Relaxed structures: P6/mmm NbAu2(10-10) on I4/mmm Mn2Au(110)

3 cells of NbAu2(10-10) on 2 of Mn2Au(110), with [1-210] along [1-10]; the film is strained by +3.1% and +0.5% in the plane and −1.1% along its normal. The learned potential PET-MAD placed the film on the substrate, for up to three pairs of terminations. DFT then relaxed up to 6 Å on each side of the interface, with the rest of the substrate held and the rest of the film rigid, and the same atoms of each slab alone.

The interface (28 Au, 20 Mn and 9 Nb atoms), relaxed in r2SCAN+rVV10:
57
Lattice="4.6756 0 0 0 8.4534 0 0 0 35.84" pbc="T T F"
Au 0 0 6.998
Mn 2.338 1.426 6.998
Mn 0 2.801 6.998
Au 2.338 4.227 6.998
Mn 0 5.653 6.998
Mn 2.338 7.027 6.998
Au 2.338 0 9.336
Mn 0 1.426 9.336
Mn 2.338 2.801 9.336
Au 0 4.227 9.336
Mn 2.338 5.653 9.336
Mn 0 7.027 9.336
Au 0 0 11.674
Mn 2.338 1.426 11.674
Mn 0 2.801 11.674
Au 2.338 4.227 11.674
Mn 0 5.653 11.674
Mn 2.338 7.027 11.674
Mn 4.674 1.435 13.931
Au 4.674 4.228 13.92
Mn 4.674 7.021 13.932
Au 2.334 0.001 14.127
Mn 2.335 2.812 14.107
Mn 2.335 5.642 14.107
Au 4.657 0.001 16.206
Mn 4.659 2.822 16.172
Mn 4.658 5.636 16.175
Mn 2.318 1.445 16.573
Au 2.32 4.227 16.613
Mn 2.318 7.009 16.575
Nb 4.648 1.439 18.577
Nb 4.647 4.234 18.558
Nb 4.648 7.031 18.582
Au 2.309 0.009 19.437
Au 2.309 2.81 19.48
Au 2.309 5.66 19.479
Au 4.647 0.009 21.023
Au 4.646 2.835 21.025
Au 4.646 5.638 21.026
Nb 2.307 1.413 22.244
Nb 2.308 7.059 22.248
Nb 2.308 4.239 22.26
Au 4.644 0.013 23.672
Au 4.644 2.831 23.672
Au 4.644 5.649 23.672
Au 2.307 0.008 24.925
Au 2.307 2.826 24.925
Au 2.307 5.644 24.925
Nb 4.651 1.424 26.312
Nb 4.651 4.242 26.312
Nb 4.651 7.06 26.312
Au 2.31 0.015 27.58
Au 2.31 2.833 27.58
Au 2.31 5.65 27.58
Au 4.645 0.024 28.909
Au 4.645 2.842 28.909
Au 4.645 5.66 28.909

The strained slab of P6/mmm NbAu2(10-10) alone (18 Au and 9 Nb atoms), relaxed in r2SCAN+rVV10:
27
Lattice="4.6756 0 0 0 8.4534 0 0 0 24" pbc="T T F"
Nb 4.641 1.429 6.832
Nb 4.641 4.248 6.832
Nb 4.641 7.064 6.832
Au 2.303 0.02 7.669
Au 2.303 2.838 7.669
Au 2.303 5.656 7.67
Au 4.641 0.021 9.239
Au 4.641 2.839 9.239
Au 4.641 5.657 9.239
Nb 2.304 1.432 10.495
Nb 2.303 4.249 10.496
Nb 2.303 7.068 10.496
Au 4.641 0.029 11.891
Au 4.641 2.847 11.891
Au 4.641 5.665 11.891
Au 2.304 0.025 13.144
Au 2.304 2.842 13.144
Au 2.304 5.66 13.144
Nb 4.648 1.441 14.531
Nb 4.648 4.258 14.531
Nb 4.648 7.076 14.531
Au 2.307 0.031 15.799
Au 2.307 2.849 15.799
Au 2.307 5.667 15.799
Au 4.642 0.04 17.128
Au 4.642 2.858 17.128
Au 4.642 5.676 17.128

The interface (28 Au, 20 Mn and 9 Nb atoms), relaxed in r2SCAN+rVV10:
57
Lattice="4.6756 0 0 0 8.4534 0 0 0 35.84" pbc="T T F"
Au 0 0 6.915
Mn 2.338 1.426 6.915
Mn 0 2.801 6.915
Au 2.338 4.227 6.915
Mn 0 5.653 6.915
Mn 2.338 7.027 6.915
Au 2.338 0 9.252
Mn 0 1.426 9.252
Mn 2.338 2.801 9.252
Au 0 4.227 9.252
Mn 2.338 5.653 9.252
Mn 0 7.027 9.252
Au 0 0 11.59
Mn 2.338 1.426 11.59
Mn 0 2.801 11.59
Au 2.338 4.227 11.59
Mn 0 5.653 11.59
Mn 2.338 7.027 11.59
Au 2.281 0 13.822
Mn 2.282 2.784 13.803
Mn 2.282 5.669 13.804
Mn 4.613 1.417 14.106
Au 4.618 4.228 14.107
Mn 4.613 7.037 14.101
Au 2.27 4.223 15.973
Mn 2.258 1.41 16.07
Mn 2.258 7.044 16.07
Mn 4.597 2.804 16.732
Mn 4.596 5.646 16.727
Au 4.6 8.451 16.725
Au 2.26 2.819 18.328
Au 2.26 5.636 18.325
Au 2.261 8.452 18.338
Nb 4.603 1.396 19.533
Nb 4.6 4.244 19.596
Nb 4.602 7.046 19.552
Au 2.261 0.004 20.979
Au 2.263 2.819 20.971
Au 2.264 5.64 20.97
Au 4.598 0.006 22.246
Au 4.601 2.818 22.247
Au 4.601 5.639 22.248
Nb 2.26 1.413 23.584
Nb 2.26 4.231 23.584
Nb 2.26 7.048 23.584
Au 4.597 2.817 24.914
Au 4.597 5.634 24.914
Au 4.597 8.452 24.914
Au 2.259 0.006 26.2
Au 2.259 2.824 26.2
Au 2.259 5.641 26.2
Nb 4.594 1.408 27.528
Nb 4.594 4.226 27.528
Nb 4.594 7.044 27.528
Au 2.258 0.001 28.892
Au 2.258 2.818 28.892
Au 2.258 5.636 28.892

The strained slab of P6/mmm NbAu2(10-10) alone (18 Au and 9 Nb atoms), relaxed in r2SCAN+rVV10:
27
Lattice="4.6756 0 0 0 8.4534 0 0 0 24" pbc="T T F"
Au 1.773 0.009 6.675
Au 1.801 2.827 6.674
Au 1.753 5.644 6.674
Nb 4.109 1.414 8.019
Nb 4.114 4.233 8.017
Nb 4.115 7.053 8.02
Au 1.776 0.005 9.362
Au 1.77 2.823 9.361
Au 1.779 5.641 9.361
Au 4.115 0.008 10.663
Au 4.11 2.826 10.662
Au 4.117 5.644 10.662
Nb 1.776 1.421 12.003
Nb 1.776 4.238 12.003
Nb 1.776 7.056 12.003
Au 4.113 0.007 13.332
Au 4.113 2.824 13.332
Au 4.113 5.642 13.332
Au 1.774 0.013 14.618
Au 1.774 2.831 14.618
Au 1.774 5.649 14.618
Nb 4.11 1.416 15.947
Nb 4.11 4.234 15.947
Nb 4.11 7.051 15.947
Au 1.773 0.008 17.31
Au 1.773 2.826 17.31
Au 1.773 5.644 17.31
